Relaxed structures: Pm-3m MgPd(111) on Fm-3m Cu(111)

1 cell of MgPd(111) on 3 of Cu(111), with [1-10] along [1-21]; the film is strained by −1.6% and −1.6% in the plane and +1.3% along its normal. The learned potential PET-MAD placed the film on the substrate, for up to three pairs of terminations. DFT then relaxed up to 6 Å on each side of the interface, with the rest of the substrate held and the rest of the film rigid, and the same atoms of each slab alone.

The interface (18 Cu, 7 Mg and 7 Pd atoms), relaxed in r2SCAN+rVV10:
32
Lattice="0 4.3716 0 -3.7859 -2.1858 0 0 0 38.4" pbc="T T F"
Cu -3.785 0.724 7.298
Cu -1.261 0.724 7.298
Cu -2.523 2.909 7.298
Cu -2.524 1.452 9.326
Cu 0 1.452 9.326
Cu -1.262 3.638 9.326
Cu -2.519 0.002 11.358
Cu -3.781 2.188 11.358
Cu -1.257 2.188 11.358
Cu -2.52 -1.454 13.41
Cu -3.781 0.733 13.402
Cu -1.257 0.733 13.404
Cu -1.256 -0.722 15.449
Cu -2.522 1.463 15.45
Cu -3.785 -0.724 15.452
Cu -3.772 -2.145 17.506
Cu -2.478 -0.018 17.484
Cu -1.286 2.168 17.495
Pd -3.758 0.7 19.527
Mg -1.235 0.702 20.009
Pd -2.496 2.892 21.118
Mg -3.756 0.709 22.078
Pd -1.23 0.709 22.905
Mg -2.495 2.894 23.843
Pd -3.759 0.705 24.775
Mg -1.235 0.706 25.694
Pd -2.496 2.891 26.595
Mg -3.759 0.705 27.483
Pd -1.235 0.705 28.416
Mg -2.498 2.893 29.371
Pd -3.76 0.708 30.13
Mg -1.237 0.708 31.194

The strained slab of Pm-3m MgPd(111) alone (7 Mg and 7 Pd atoms), relaxed in r2SCAN+rVV10:
14
Lattice="0 4.3716 0 -3.7859 -2.1858 0 0 0 25.6" pbc="T T F"
Pd -3.759 0.692 6.952
Mg -1.231 0.699 7.554
Pd -2.49 2.89 8.535
Mg -3.751 0.706 9.477
Pd -1.228 0.704 10.386
Mg -2.492 2.885 11.275
Pd -3.755 0.699 12.21
Mg -1.231 0.699 13.129
Pd -2.492 2.885 14.03
Mg -3.755 0.698 14.919
Pd -1.23 0.699 15.851
Mg -2.494 2.886 16.807
Pd -3.756 0.701 17.566
Mg -1.233 0.701 18.629

The interface (18 Cu, 7 Mg and 7 Pd atoms), relaxed in r2SCAN+rVV10:
32
Lattice="0 4.3716 0 -3.7859 -2.1858 0 0 0 38.4" pbc="T T F"
Cu -3.785 0.724 7.446
Cu -1.261 0.724 7.446
Cu -2.523 2.909 7.446
Cu -2.524 1.452 9.473
Cu 0 1.452 9.473
Cu -1.262 3.638 9.473
Cu -2.519 0.002 11.506
Cu -3.781 2.188 11.506
Cu -1.257 2.188 11.506
Cu -3.782 0.733 13.549
Cu -1.256 0.74 13.549
Cu -2.524 -1.448 13.55
Cu -1.267 -0.71 15.567
Cu -2.533 1.475 15.587
Cu -0.004 1.476 15.622
Cu -2.461 0.042 17.63
Cu -1.312 2.245 17.633
Cu -0.008 4.334 17.647
Mg -3.785 -0.671 19.629
Pd -1.262 -0.668 20.183
Mg -2.523 1.515 21.247
Pd -3.785 -0.675 22.211
Mg -1.261 -0.675 23.041
Pd -2.524 1.51 24.02
Mg 0 1.509 24.922
Pd -1.262 -0.677 25.841
Mg -2.525 1.509 26.757
Pd -0.001 1.509 27.635
Mg -1.264 -0.677 28.543
Pd -2.525 1.51 29.513
Mg -0.002 1.51 30.43
Pd -1.264 -0.676 31.078

The strained slab of Pm-3m MgPd(111) alone (7 Mg and 7 Pd atoms), relaxed in r2SCAN+rVV10:
14
Lattice="0 4.3716 0 -3.7859 -2.1858 0 0 0 25.6" pbc="T T F"
Mg -3.765 -0.643 6.983
Pd -1.24 -0.642 8.005
Mg -2.505 1.538 8.763
Pd -3.77 -0.652 9.73
Mg -1.246 -0.654 10.659
Pd -2.51 1.528 11.561
Mg -3.775 -0.663 12.47
Pd -1.251 -0.663 13.389
Mg -2.515 1.522 14.305
Pd -3.776 -0.663 15.183
Mg -1.254 -0.664 16.091
Pd -2.514 1.524 17.061
Mg -3.778 -0.662 17.978
Pd -1.253 -0.663 18.626
